Relaxed surfaces of SrCo2Ni5O14 (P-1)

Miller indices refer to the conventional cell with roughly a = 7.4 Å, b = 7.4 Å, c = 6.1 Å, alpha = 95.0°, beta = 100.0°, gamma = 120.0°. A slab's termination, or an adsorbate's site, needn't be the most stable one. Unless it was free, the lattice is the bulk crystal's, which may come from another functional.

A (001) slab (8 Co, 20 Ni, 56 O and 4 Sr atoms), relaxed in r2SCAN+U:
88
Lattice="7.3455 0 0 0.0029 12.7291 0 0 0 27.2423" pbc="T T F"
Sr 5.253 2.432 8.036
O 1.554 0.316 9.719
O 6.286 1.191 9.726
O 3.675 2.091 9.711
O 1.065 3.026 9.714
O 5.778 3.951 9.672
O 3.125 4.844 9.701
O 0.528 5.759 9.687
O 5.244 6.668 9.674
O 2.623 7.545 9.675
O 0.002 8.464 9.676
O 4.768 9.425 9.683
O 2.108 10.354 9.67
O 6.788 11.256 9.713
O 4.203 12.163 9.728
Ni 6.301 5.482 10.628
Ni 3.669 6.38 10.641
Ni 1.054 7.277 10.635
Ni 5.773 8.192 10.629
Co 3.156 9.096 10.599
Co 0.519 9.999 10.612
Ni 2.619 11.823 10.647
Ni 4.715 0.898 10.742
Ni 2.083 1.821 10.688
Co 6.838 2.733 10.704
Co 4.178 3.651 10.693
Ni 1.579 4.556 10.664
Ni 5.255 10.911 10.67
Ni 0.003 12.723 10.694
O 0.556 1.513 11.648
O 2.593 3.344 11.635
O 7.336 4.286 11.639
O 4.745 5.179 11.628
O 2.11 6.068 11.599
O 6.816 6.958 11.584
O 4.204 7.875 11.577
O 1.571 8.773 11.593
O 6.275 9.689 11.594
O 3.652 10.624 11.618
O 1.06 11.527 11.626
O 3.142 0.614 11.652
O 5.246 2.43 11.687
O 5.778 12.425 11.661
Sr 5.748 3.991 13.648
Sr 2.092 10.179 13.594
O 4.695 0.828 15.59
O 2.062 1.745 15.581
O 6.78 2.643 15.616
O 4.188 3.547 15.624
O 1.566 4.482 15.649
O 6.27 5.397 15.65
O 5.731 8.102 15.644
O 3.095 8.992 15.615
O 0.504 9.884 15.603
O 5.247 10.827 15.607
O 2.594 11.741 15.555
O 7.284 12.657 15.594
O 3.636 6.296 15.666
O 1.024 7.212 15.659
Ni 3.123 0.544 16.501
Ni 0.492 1.448 16.548
Co 3.662 10.52 16.55
Co 1.002 11.437 16.539
Ni 5.221 2.348 16.596
Ni 2.585 3.259 16.573
Co 7.321 4.171 16.63
Co 4.684 5.075 16.643
Ni 2.067 5.978 16.613
Ni 6.786 6.894 16.607
Ni 4.171 7.79 16.601
Ni 1.539 8.688 16.615
Ni 6.261 9.614 16.578
Ni 5.757 12.349 16.554
O 1.551 0.25 17.517
O 6.283 1.126 17.523
O 3.637 2.008 17.514
O 1.052 2.915 17.53
O 4.715 9.326 17.541
O 6.775 11.144 17.528
O 4.166 12.079 17.531
O 5.732 3.817 17.572
O 3.072 4.745 17.559
O 0.493 5.707 17.567
O 5.218 6.626 17.567
O 2.597 7.502 17.568
O 7.312 8.411 17.556
O 2.063 10.219 17.57
Sr 2.587 11.738 19.206

A (-131) slab (12 Co, 30 Ni, 84 O and 6 Sr atoms), relaxed in r2SCAN+U:
132
Lattice="8.7538 0 0 -3.7293 14.9063 0 0 0 26.5731" pbc="T T F"
O -0.044 1.773 7.646
O 5.126 5.987 7.645
O 6.907 3.936 7.728
O 3.383 8.159 7.663
O 1.631 10.321 7.655
O -0.123 12.496 7.706
O -1.947 14.615 7.693
Ni 0.03 0.044 8.04
Co 6.977 2.131 7.999
Ni 5.141 4.242 7.997
Ni 3.416 6.403 8.024
Ni 1.683 8.563 8.038
Co -1.911 12.805 8.039
Ni -0.074 10.709 8.053
O 6.903 0.244 8.25
O 5.084 2.347 8.197
O 3.309 4.532 8.241
O 1.586 6.697 8.218
O -0.169 8.854 8.234
Sr 0.433 14.828 8.222
O -1.92 10.948 8.253
O 4.996 13.077 8.265
O 7.049 2.188 9.826
O 5.245 4.313 9.82
O 3.492 6.432 9.827
O 0.076 0.067 9.858
Sr -0.898 4.664 9.876
O 1.697 8.61 9.857
O -0.071 10.71 9.866
O -1.872 12.846 9.857
Ni 7.013 0.338 10.115
Co 5.196 2.455 10.11
Ni 3.417 4.587 10.099
Co 1.664 6.739 10.098
Ni -0.152 8.864 10.085
Ni -1.91 11 10.109
Ni 5.062 13.121 10.101
O -0.193 7.021 10.336
O 5.033 11.285 10.34
O 5.179 0.585 10.37
O 3.362 2.751 10.392
O 1.604 4.867 10.374
O -1.957 9.151 10.364
O 3.224 13.407 10.358
O 7.069 0.377 11.982
O 5.274 2.515 11.993
O 3.513 4.659 11.968
O 1.747 6.796 11.997
O -0.058 8.943 11.964
O -1.83 11.042 11.97
O 5.106 13.204 11.993
Ni 5.232 0.671 12.241
Ni 3.465 2.812 12.234
Ni 1.693 4.944 12.241
Co -0.119 7.064 12.23
Ni -1.888 9.202 12.225
Co 5.086 11.326 12.214
Ni 3.264 13.441 12.212
Sr 2.484 9.2 12.256
O -0.145 5.19 12.45
O 3.422 0.968 12.466
O 1.628 3.102 12.481
O 6.801 7.357 12.495
O 5.038 9.455 12.491
O 3.221 11.595 12.459
O 1.449 13.727 12.485
O 5.316 0.718 14.078
O 3.508 2.885 14.123
O 1.735 4.972 14.092
O -0.058 7.106 14.107
O -1.815 9.254 14.088
O 5.167 11.386 14.114
O 3.35 13.526 14.082
Co 3.482 1.011 14.343
Ni 1.67 3.131 14.332
Ni -0.101 5.263 14.339
Ni 6.885 7.404 14.332
Sr -2.849 13.781 14.317
Ni 1.522 13.779 14.348
Ni 5.124 9.54 14.361
Co 3.302 11.655 14.359
O 1.616 1.279 14.576
O -0.15 3.415 14.605
O 6.843 5.56 14.58
O 5.048 7.698 14.591
O 3.282 9.777 14.58
O 1.464 11.939 14.603
O -0.308 14.038 14.609
O 3.556 1.054 16.237
O 1.76 3.208 16.199
O 0.001 5.324 16.181
O -1.815 7.49 16.203
O 5.164 9.574 16.215
O 3.355 11.696 16.233
O 1.591 13.83 16.209
Co 1.699 1.336 16.475
Ni -0.054 3.488 16.474
Co 6.922 5.62 16.463
Ni 5.105 7.737 16.458
Ni 3.326 9.86 16.472
Ni 1.544 11.981 16.464
Ni -0.214 14.117 16.488
O -0.129 1.643 16.746
Sr 4.261 3.411 16.697
O 5.068 5.886 16.747
O 3.287 8.007 16.715
O 1.506 10.135 16.716
O -0.295 12.271 16.707
O -2.063 14.371 16.716
O 6.872 3.762 16.753
O 0.054 3.543 18.332
O 5.214 7.831 18.323
O 3.392 9.904 18.308
O 1.554 12.033 18.32
O -0.197 14.127 18.339
O 1.778 1.378 18.355
O 7.033 5.728 18.376
Sr -0.799 8.153 18.351
Ni -0.052 1.672 18.549
Ni 3.333 8.031 18.533
Co 1.545 10.176 18.534
Ni -0.292 12.272 18.52
Ni -2.049 14.418 18.535
Ni 6.976 3.833 18.576
Co 5.141 5.944 18.574
O 5.211 4.139 18.845
O 6.992 2.088 18.928
O 3.407 6.302 18.927
O 1.581 8.366 18.881
O -0.243 10.485 18.867
O -1.997 12.66 18.918
O 5.005 14.822 18.91

A (3-21) slab (10 Co, 25 Ni, 70 O and 5 Sr atoms), relaxed in r2SCAN+U:
110
Lattice="10.6464 0 0 -4.4361 12.2661 0 0 0 24.4335" pbc="T T F"
O 2.761 3.561 7.623
O 0.667 5.308 7.613
O 4.875 1.748 7.662
O -1.549 7.027 7.699
O 6.962 8.731 7.683
O 4.731 10.433 7.711
O 2.573 12.202 7.678
Ni 6.626 1.685 8.041
Ni 4.508 3.467 8.019
Ni 2.399 5.268 7.994
Co 0.259 7.021 7.972
Ni -1.923 8.773 7.998
Co 4.376 12.213 8.045
Ni 6.515 10.428 8.073
O 6.374 3.516 8.204
O 4.268 5.33 8.209
O 2.144 7.16 8.23
O -0.029 8.901 8.18
Sr 2.399 9.842 8.195
O -2.284 10.584 8.241
O 8.493 1.785 8.26
O -4.412 12.264 8.286
O 4.457 3.453 9.84
O 2.367 5.214 9.816
Sr 8.404 6.035 9.84
O 0.199 6.938 9.797
O -1.973 8.661 9.814
O 6.629 1.642 9.852
O 6.491 10.407 9.882
O 4.326 12.176 9.862
Ni 8.476 1.722 10.105
Co 6.331 3.48 10.087
Ni 4.21 5.296 10.058
Ni 2.044 7.019 10.093
Co -0.123 8.784 10.09
Ni -2.3 10.506 10.112
Ni 6.177 12.229 10.129
O 6.044 5.344 10.312
O 3.88 7.103 10.343
O 1.81 0.027 10.358
O -0.325 1.784 10.354
O 8.196 3.556 10.358
O 1.754 8.845 10.368
O -0.461 10.611 10.368
O 4.116 5.179 11.935
O 8.447 1.677 11.991
O 6.277 3.42 11.987
O 1.97 6.944 11.959
O -0.178 8.712 11.97
O -2.322 10.41 11.967
O 6.112 12.194 12.023
Ni -0.359 1.768 12.207
Sr 3.886 2.633 12.217
Ni 8.131 3.497 12.227
Co 5.992 5.285 12.206
Ni 3.824 7.017 12.219
Ni 1.668 8.766 12.217
Ni -0.488 10.514 12.214
Co -2.656 12.246 12.227
O 1.495 1.845 12.447
O -0.674 3.588 12.443
O 7.87 5.337 12.411
O 3.656 0.086 12.498
O 5.659 7.121 12.466
O 3.514 8.819 12.463
O 1.366 10.587 12.475
O -0.424 1.709 14.075
O 8.098 3.481 14.08
O 5.963 5.238 14.075
O 3.797 6.92 14.065
O 1.582 8.686 14.066
O -0.543 10.428 14.09
O -2.708 12.187 14.122
Co 1.441 1.785 14.347
Ni -0.704 3.543 14.329
Ni 7.805 5.302 14.305
Ni 5.636 7.025 14.321
Co 3.459 8.747 14.343
Ni 1.292 10.512 14.341
Ni -0.874 12.235 14.375
O 5.405 0.051 14.618
O 3.315 1.812 14.594
O 1.143 3.623 14.582
O -0.99 5.355 14.571
O 7.492 7.124 14.551
O 5.309 8.87 14.619
O 3.137 10.593 14.636
Sr 5.578 11.496 14.594
O 7.748 5.267 16.147
O 1.399 1.749 16.23
O -0.721 3.48 16.173
O 5.62 6.947 16.192
Sr 0.937 7.69 16.239
O 1.192 10.371 16.203
O -0.932 12.201 16.225
O 3.365 8.63 16.254
Ni 3.264 1.798 16.414
Ni 1.146 3.58 16.392
Co -1.04 5.318 16.389
Ni 7.468 7.103 16.361
Ni 5.259 8.758 16.436
Ni 0.937 12.263 16.44
Co 3.077 10.51 16.461
O -1.395 7.098 16.723
O 4.885 10.505 16.735
O 5.011 1.704 16.811
O 2.898 3.517 16.772
O 0.763 5.329 16.755
O 7.021 8.8 16.75
O 2.669 12.223 16.821

A (21-2) slab (12 Co, 30 Ni, 84 O and 6 Sr atoms), relaxed in r2SCAN+U:
132
Lattice="8.7538 0 0 3.5582 15.0365 0 0 0 26.4258" pbc="T T F"
O 10.516 11.141 7.591
O 3.548 13.249 7.631
O 1.814 0.293 7.693
O 3.574 2.368 7.701
O 5.329 4.569 7.704
O 7.102 6.765 7.725
O 8.795 9.003 7.651
Ni 1.822 2.075 8.047
Co 5.348 6.373 8.017
Co 7.069 8.581 7.994
Ni 8.789 10.731 7.974
Ni 10.566 12.854 7.981
Ni 3.59 14.969 8.018
Sr 4.239 0.037 8.121
Ni 3.655 4.197 8.07
O 8.701 12.656 8.138
O 10.483 14.759 8.144
O 8.742 1.814 8.197
O 1.776 3.918 8.244
O 3.5 6.017 8.234
O 5.224 8.243 8.222
O 6.967 10.461 8.215
O 5.374 6.376 9.848
O 7.097 8.537 9.823
O 8.832 10.716 9.799
O 10.6 12.861 9.809
O 3.613 15.009 9.833
O 1.84 2.05 9.855
O 3.627 4.192 9.899
Sr 7.989 6.092 9.89
Co 8.745 12.561 10.038
Ni 8.738 1.799 10.067
Ni 1.807 3.902 10.1
Ni 3.548 6.061 10.094
Ni 5.265 8.238 10.065
Ni 7.02 10.406 10.065
Co 10.528 14.726 10.052
O 6.927 1.547 10.312
O 8.718 3.656 10.278
O 1.724 5.751 10.285
O 3.454 7.903 10.3
O 5.199 10.079 10.323
O 6.918 12.234 10.3
O 8.668 14.445 10.301
O 8.77 1.738 11.927
O 7.078 10.375 11.945
O 8.813 12.53 11.938
O 10.559 14.636 11.944
O 1.825 3.879 11.968
O 3.582 6.079 11.962
O 5.319 8.208 11.952
Sr 11.362 12.177 12.126
Ni 6.96 1.477 12.172
Co 8.709 3.61 12.166
Co 1.735 5.773 12.175
Ni 3.482 7.906 12.168
Ni 5.264 10.04 12.18
Ni 6.983 12.219 12.158
Ni 8.719 14.385 12.157
O 5.12 1.187 12.416
O 6.871 3.297 12.403
O 8.625 5.486 12.37
O 10.419 7.633 12.396
O 3.425 9.779 12.364
O 5.161 11.909 12.369
O 6.903 14.074 12.388
O 7.005 1.438 14.038
O 3.489 7.88 14.03
O 7.037 12.216 14.022
O 8.788 14.326 14.009
O 8.747 3.604 14.056
O 1.729 5.734 14.062
O 5.283 10.027 14.056
Ni 8.644 5.473 14.246
Ni 5.189 1.127 14.268
Sr 2.546 3.336 14.3
Ni 6.926 3.294 14.267
Ni 10.426 7.607 14.258
Co 3.42 9.74 14.25
Co 5.199 11.903 14.26
Ni 6.948 14.036 14.254
O 3.349 0.877 14.482
O 5.096 2.983 14.488
O 6.83 5.138 14.481
O 8.589 7.305 14.473
O 10.327 9.434 14.464
O 3.33 11.633 14.458
O 5.138 13.775 14.499
O 5.24 1.068 16.125
O 6.991 3.279 16.126
O 8.709 5.434 16.102
O 10.454 7.61 16.125
O 3.43 9.762 16.14
O 5.19 11.857 16.148
O 6.981 13.966 16.114
Ni 10.36 9.452 16.332
Ni 3.347 11.611 16.326
Co 3.38 0.787 16.374
Co 5.163 2.952 16.388
Ni 6.888 5.107 16.361
Ni 8.643 7.275 16.361
Ni 5.17 13.714 16.359
Sr 5.919 9.421 16.536
O 10.281 11.321 16.527
O 1.541 0.504 16.593
O 3.308 2.652 16.617
O 5.076 4.797 16.627
O 6.811 6.976 16.603
O 8.534 9.136 16.577
O 3.314 13.462 16.571
O 6.941 5.052 18.211
O 8.684 7.27 18.204
O 10.408 9.496 18.191
O 3.379 11.595 18.182
O 5.166 13.699 18.229
Sr 6.111 0.439 18.305
O 3.425 0.754 18.282
O 5.207 2.856 18.288
Ni 1.564 0.544 18.408
Ni 3.342 2.659 18.445
Co 6.839 6.932 18.432
Co 8.56 9.14 18.409
Ni 10.253 11.316 18.356
Ni 3.332 13.438 18.379
Ni 5.119 4.782 18.452
O 8.536 0.183 18.733
O 6.806 8.748 18.701
O 8.579 10.943 18.722
O 10.334 13.145 18.725
O 1.606 2.263 18.795
O 3.392 4.372 18.835
O 5.113 6.51 18.775

A (10-1) slab (6 Co, 15 Ni, 42 O and 3 Sr atoms), relaxed in r2SCAN+U:
66
Lattice="7.3455 0 0 3.1825 7.7006 0 0 0 30.0005" pbc="T T F"
O 5.946 3.261 7.736
Co 7.004 2.183 8.355
O 0.567 0.523 8.464
O 1.212 2.846 8.721
Ni 2.147 1.362 8.937
O 6.354 7.486 9.12
O 3.736 2.151 9.15
Ni 4.723 0.712 9.528
O 8.979 6.914 9.769
O 6.292 1.672 9.925
Sr 5.076 4.017 9.974
Ni 7.342 0.138 10.206
O 4.233 6.321 10.434
O 1.585 1.03 10.657
Ni 5.816 7.216 10.883
O 6.834 5.672 11.102
O 4.198 0.407 11.302
Ni 8.435 6.581 11.537
O 2.105 5.067 11.833
O 9.969 7.517 11.95
Co 3.689 5.993 12.227
O 4.743 4.438 12.499
O 5.285 6.932 12.638
Co 6.341 5.379 12.905
O 7.407 3.869 13.236
O 7.924 6.31 13.301
Ni 8.945 4.804 13.613
O 2.646 3.281 13.938
O 3.197 5.716 14.022
Ni 4.229 4.183 14.284
O 5.291 2.693 14.612
O 5.789 5.129 14.697
Ni 6.854 3.631 15
Sr 4.772 7.482 15
O 7.919 2.134 15.304
O 8.417 4.569 15.389
Ni 2.133 3.08 15.716
O 3.165 1.547 15.978
O 3.716 3.981 16.062
Ni 4.763 2.458 16.388
O 5.784 0.953 16.7
O 6.3 3.394 16.765
Co 7.366 1.884 17.095
O 1.077 0.331 17.362
O 1.619 2.825 17.502
Co 2.673 1.27 17.774
O 6.921 7.446 18.05
O 4.257 2.196 18.168
Ni 5.272 0.682 18.463
O 9.509 6.856 18.699
O 6.874 1.591 18.899
Ni 0.547 0.047 19.117
O 4.777 6.233 19.343
O 2.129 0.942 19.567
Ni 6.365 7.125 19.794
Sr 8.631 3.246 20.027
O 7.416 5.591 20.076
O 4.729 0.349 20.232
Ni 8.984 6.55 20.473
O 2.626 5.112 20.85
O 3.191 7.477 20.881
Ni 4.215 5.9 21.063
O 5.15 4.417 21.279
O 5.795 6.74 21.536
Co 6.704 5.08 21.646
O 7.761 4.002 22.264

A (-121) slab (8 Co, 20 Ni, 56 O and 4 Sr atoms), relaxed in r2SCAN+U:
88
Lattice="8.7538 0 0 1.5962 10.5261 0 0 0 27.2744" pbc="T T F"
O 6.939 2.571 7.713
O 6.82 6.065 7.741
Ni 6.76 4.279 7.881
O 5.003 4.575 8.146
Ni 5.169 6.438 8.336
O 5.202 8.24 8.386
O 3.357 6.637 8.622
Co 3.433 8.501 8.817
O 3.452 10.328 8.88
O 1.597 8.725 9.071
Ni 0.101 0.072 9.274
O 8.836 1.819 9.311
Sr 5.862 10.457 9.261
O 6.961 0.217 9.443
Co 7.045 2.096 9.493
O 7.003 4.012 9.655
O 5.128 2.324 9.832
Ni 5.144 4.182 9.972
O 5.231 6.052 10.116
O 3.348 4.413 10.319
Ni 3.401 6.281 10.448
O 3.456 8.133 10.596
O 1.597 6.512 10.727
Ni 1.636 8.362 10.875
O 1.69 10.211 11.049
O 8.553 8.589 11.153
Ni 8.621 10.446 11.294
O 7.078 1.776 11.398
O 5.187 0.112 11.562
Co 5.223 1.996 11.702
O 5.283 3.888 11.807
O 3.388 2.226 12.04
Sr 7.871 4.043 12.095
Ni 3.449 4.087 12.15
O 3.502 5.942 12.27
O 1.629 4.281 12.457
Co 1.66 6.171 12.569
O 1.666 8.05 12.74
O 8.547 6.375 12.838
Ni 8.577 8.239 12.973
O 8.651 10.088 13.126
O 6.757 8.463 13.291
Ni 6.815 10.326 13.424
O 5.279 1.652 13.563
O 3.41 0.045 13.712
Ni 3.47 1.897 13.85
O 3.528 3.76 13.984
O 1.634 2.135 14.148
Ni 1.708 3.984 14.301
O 1.738 5.848 14.436
O 8.619 4.173 14.534
Co 8.625 6.052 14.706
O 8.656 7.942 14.818
O 6.783 6.281 15.004
Ni 6.836 8.136 15.124
Sr 2.414 8.18 15.18
O 6.897 9.997 15.234
O 5.002 8.335 15.467
Co 5.062 10.227 15.572
O 3.502 1.585 15.712
O 3.207 10.447 15.876
Ni 1.664 1.777 15.98
O 1.732 3.634 16.122
O 8.595 2.012 16.225
Ni 8.649 3.861 16.399
O 8.688 5.712 16.548
O 6.829 4.09 16.678
Ni 6.884 5.942 16.826
O 6.937 7.811 16.955
O 5.054 6.171 17.159
Ni 5.141 8.041 17.303
O 5.157 9.899 17.442
O 3.282 8.211 17.619
O 1.728 1.48 17.832
Co 3.24 10.127 17.781
Ni 8.588 1.625 18.001
Sr 4.423 1.766 18.013
O 10.203 10.404 17.963
O 8.689 3.498 18.203
O 6.833 1.895 18.395
Co 6.853 3.722 18.457
O 6.928 5.586 18.652
O 5.083 3.983 18.889
Ni 5.116 5.785 18.938
O 5.282 7.648 19.128
Ni 3.525 7.944 19.393
O 3.465 6.158 19.533
O 3.346 9.652 19.562

A (1-31) slab (10 Co, 25 Ni, 70 O and 5 Sr atoms), relaxed in r2SCAN+U:
110
Lattice="10.3006 0 0 4.9993 11.6022 0 0 0 26.7675" pbc="T T F"
O 3.918 0.626 7.742
O 1.73 2.274 7.704
O 9.752 3.96 7.66
O 7.543 5.629 7.696
O 5.32 7.283 7.745
O 13.376 8.931 7.77
O 11.286 10.686 7.846
Co 10.594 2.69 8.647
Ni 2.45 0.961 8.684
Ni 8.334 4.345 8.656
Ni 6.08 5.959 8.683
Ni 3.85 7.596 8.713
Ni 11.912 9.222 8.732
Co 9.679 10.914 8.7
Sr 7.554 0.862 9.059
O 0.831 1.173 9.646
O 8.919 2.82 9.617
O 6.711 4.449 9.633
O 4.47 6.105 9.638
O 12.542 7.739 9.693
O 10.263 9.374 9.684
O 8.056 11.039 9.714
O 5.389 0.296 10.068
O 3.16 1.937 10.056
O 11.238 3.609 10.072
O 9.002 5.282 10.082
O 6.813 6.904 10.054
O 4.545 8.579 10.054
O 12.641 10.212 10.081
Ni 3.812 0.513 11.042
Ni 1.577 2.156 11.023
Ni 9.668 3.813 11.039
Ni 7.429 5.435 11.043
Co 5.22 7.13 11.034
Sr 8.185 8.794 11.037
Ni 13.288 8.766 11.057
Co 11.048 10.425 11.071
O 2.253 0.704 12.019
O 10.312 2.371 11.995
O 8.102 4.031 12.04
O 5.868 5.671 12.048
O 3.655 7.356 12.07
O 11.74 8.993 12.071
O 9.455 10.673 12.053
O 4.568 1.545 12.403
O 2.383 3.174 12.395
O 10.421 4.846 12.372
O 8.236 6.509 12.366
O 6.021 8.213 12.382
O 14.063 9.836 12.383
O 11.827 11.483 12.413
Ni 5.258 0.109 13.392
Ni 3.002 1.724 13.387
Co 11.085 3.407 13.373
Sr 3.729 5.078 13.384
Ni 8.879 5.078 13.384
Co 6.673 6.749 13.394
Ni 4.456 8.432 13.38
Ni 12.5 10.048 13.376
O 3.695 0.321 14.384
O 1.437 1.944 14.386
O 9.522 3.648 14.401
O 7.337 5.31 14.396
O 5.075 6.983 14.373
O 13.19 8.612 14.365
O 10.93 10.275 14.354
O 6.018 1.164 14.697
O 3.802 2.8 14.697
O 11.89 4.485 14.719
O 9.656 6.125 14.727
O 5.205 9.452 14.749
O 13.302 11.086 14.715
O 7.446 7.786 14.772
Ni 4.47 1.391 15.71
Sr 9.573 1.363 15.73
Co 2.237 3.027 15.734
Ni 10.328 4.721 15.724
Ni 8.09 6.344 15.728
Ni 5.88 8.001 15.744
Ni 13.946 9.643 15.725
Co 11.709 11.333 15.697
O 2.912 1.578 16.714
O 10.945 3.252 16.714
O 8.756 4.875 16.685
O 6.52 6.548 16.696
O 4.298 8.22 16.712
O 12.369 9.861 16.7
O 10.116 11.547 16.687
O 7.495 0.783 17.083
O 5.216 2.418 17.074
O 2.987 4.051 17.13
O 11.047 5.707 17.134
O 6.626 8.984 17.121
O 14.701 10.719 17.054
O 8.839 7.337 17.15
Sr 10.204 9.295 17.709
Ni 5.846 0.935 18.036
Ni 3.607 2.561 18.054
Ni 11.678 4.198 18.084
Ni 9.424 5.812 18.111
Co 7.164 7.467 18.121
Ni 5.008 9.196 18.084
Co 13.079 10.845 18.067
O 11.471 11.072 18.922
O 4.382 1.226 18.998
O 2.138 2.874 19.023
O 13.84 9.53 19.026
O 10.215 4.528 19.071
O 8.006 6.197 19.107
O 5.727 7.883 19.063

A (11-1) slab (8 Co, 20 Ni, 56 O and 4 Sr atoms), relaxed in r2SCAN+U with the first 31 atoms held:
88
Lattice="9.1712 0 0 -0.0619 8.7536 0 0 0 29.0357" pbc="T T F"
O 4.991 1.71 12.144
Ni 5.242 8.626 12.284
O 5.618 6.814 12.44
O 2.881 3.459 12.597
Ni 3.22 1.652 12.786
O 3.515 8.57 12.96
O 0.78 5.24 13.11
Co 1.126 3.381 13.266
O 1.501 1.548 13.433
O 7.799 6.971 13.604
Co 8.174 5.138 13.77
O 8.52 3.279 13.926
O 5.723 8.702 14.076
Ni 6.08 6.866 14.251
O 6.419 5.06 14.439
O 3.682 1.705 14.596
Ni 3.996 8.647 14.753
O 4.309 6.809 14.893
O 1.576 3.434 15.105
Ni 1.936 1.61 15.242
Sr 1.905 5.987 15.242
O 2.235 8.54 15.379
O 8.673 5.164 15.592
Ni 8.986 3.327 15.732
O 0.19 1.515 15.889
O 6.563 6.914 16.045
Ni 6.902 5.107 16.234
O 7.259 3.271 16.408
O 4.462 8.695 16.558
Co 4.808 6.835 16.714
O 5.183 5.003 16.881
O 5.193 3.365 7.499
Ni 5.584 1.688 7.905
O 5.832 8.685 8.014
O 3.213 5.216 8.092
Ni 3.628 3.467 8.359
O 3.87 1.588 8.5
O 1.215 6.97 8.632
Sr 3.623 7.608 8.614
Ni 1.579 5.219 8.884
O 1.886 3.383 9.002
O 8.278 8.687 9.135
Ni 8.703 7.019 9.402
O 9.015 5.147 9.507
O 6.237 1.769 9.631
Co 6.56 8.667 9.74
O 6.946 6.847 9.963
O 4.089 3.51 10.151
Co 4.458 1.674 10.324
O 4.763 8.584 10.498
O 2.045 5.254 10.649
Ni 2.376 3.406 10.809
O 2.716 1.602 10.997
O -0.048 6.996 11.179
Ni 0.303 5.186 11.311
O 0.62 3.352 11.448
O 7.003 8.725 11.63
Sr 7.412 2.488 11.81
Ni 7.356 6.908 11.791
O 7.722 5.076 11.93
O 2.38 1.679 17.044
Co 2.691 8.593 17.218
O 3.024 6.737 17.355
O 0.303 3.408 17.517
Ni 0.665 1.577 17.696
O 0.92 8.523 17.838
O 7.37 5.16 18.038
Ni 7.754 3.343 18.209
O 8.073 1.511 18.362
O 5.261 6.867 18.545
Ni 5.638 5.069 18.681
Sr 5.66 0.582 18.846
O 6.011 3.231 18.885
O 3.173 8.594 19.056
Ni 3.434 6.775 19.211
O 3.88 4.953 19.369
O 1.146 1.588 19.486
Ni 1.339 8.493 19.597
O 1.713 6.774 19.785
O 8.229 3.36 19.995
Co 8.546 1.495 20.124
O 8.885 8.522 20.308
O 6.159 5.155 20.474
Co 6.497 3.271 20.652
O 6.843 1.504 20.794
O 3.921 6.731 20.973
Ni 4.481 5.071 21.059
O 4.908 3.435 21.519

A (-212) slab (10 Co, 25 Ni, 70 O and 5 Sr atoms), relaxed in r2SCAN+U:
110
Lattice="8.7538 0 0 1.6611 12.6167 0 0 0 27.6512" pbc="T T F"
O 1.913 5.667 6.839
O 8.694 1.38 7.901
Ni 1.825 4.291 7.941
Co 1.668 6.93 8.049
O 8.767 4.161 8.116
O 3.382 10.802 8.16
O 8.671 7.04 8.409
Ni 1.768 10.147 8.623
O 3.474 12.11 8.56
O 1.902 2.805 8.94
O 8.699 9.838 8.854
Ni 1.675 12.54 8.955
Ni 8.818 2.666 9.196
O 1.864 5.585 9.246
O 8.611 12.529 9.259
O 1.818 8.247 9.377
Co 8.701 5.455 9.502
O 6.979 2.673 9.573
Ni 8.711 8.261 9.821
O 6.877 5.387 9.895
O 1.721 11.104 10.102
O 6.878 8.192 10.23
Sr 2.746 1.04 10.339
O 8.91 1.202 10.339
Ni 8.654 11.01 10.318
Co 7.012 1.148 10.644
O 8.793 3.958 10.617
O 6.834 10.935 10.628
O 8.742 6.717 10.908
O 5.147 1.107 10.996
Ni 6.987 3.893 10.96
O 5.123 3.824 11.342
Ni 6.92 6.649 11.282
O 8.732 9.421 11.3
Sr 2.439 6.8 11.43
O 5.074 6.576 11.656
Ni 6.906 9.394 11.665
O 8.715 12.201 11.741
O 7.023 2.381 12.095
O 5.077 9.384 12.056
Co 6.873 12.141 12.057
Ni 5.197 2.314 12.403
O 6.984 5.142 12.368
O 5.015 12.099 12.424
O 3.348 2.213 12.728
Ni 5.177 5.052 12.74
O 6.975 7.857 12.694
O 3.326 4.993 13.097
Co 5.148 7.818 13.091
O 6.932 10.588 13.106
O 5.26 0.784 13.501
O 3.289 7.774 13.498
Ni 5.126 10.554 13.477
Ni 3.428 0.705 13.826
Sr 7.805 0.705 13.826
O 5.231 3.532 13.805
O 3.287 10.495 13.847
O 1.597 0.626 14.15
Ni 3.392 3.473 14.174
O 5.228 6.253 14.154
O 1.586 3.44 14.546
Co 3.37 6.209 14.56
O 5.191 9.035 14.554
Ni 3.34 8.975 14.911
O 5.17 11.814 14.923
O 1.543 6.17 14.957
O 3.503 1.928 15.227
Ni 3.321 11.713 15.248
O 1.533 8.885 15.283
Co 1.645 1.886 15.595
O 3.44 4.643 15.595
O 10.248 11.646 15.556
O 8.557 1.826 15.911
Ni 1.612 4.633 15.986
O 3.444 7.451 15.996
Sr 6.079 7.228 16.222
O 3.395 10.203 16.31
O 8.54 4.606 16.351
Ni 1.598 7.378 16.369
O 1.71 0.303 16.655
O 8.529 7.31 16.744
Ni 1.531 10.134 16.691
Co 8.599 0.262 17.007
O 1.684 3.092 17.023
O 8.479 10.069 17.034
O 6.701 0.209 17.312
Sr 4.111 0.37 17.313
Ni 8.618 3.017 17.334
O 1.64 5.835 17.421
O 6.796 2.924 17.549
Ni 8.56 5.767 17.83
O 1.641 8.64 17.756
Co 8.571 8.572 18.149
O 1.539 11.354 18.079
O 6.7 5.78 18.274
O 8.661 1.498 18.392
O 6.653 8.442 18.405
Ni 8.454 11.362 18.455
Ni 6.843 1.487 18.696
O 6.616 11.222 18.711
O 8.572 4.189 18.798
Ni 6.749 3.88 19.029
O 5.043 1.917 19.091
O 8.601 6.987 19.242
O 5.136 3.225 19.492
O 8.505 9.866 19.536
Co 6.85 7.097 19.603
Ni 6.693 9.736 19.71
O 6.917 0.03 19.75
O 6.604 8.36 20.812
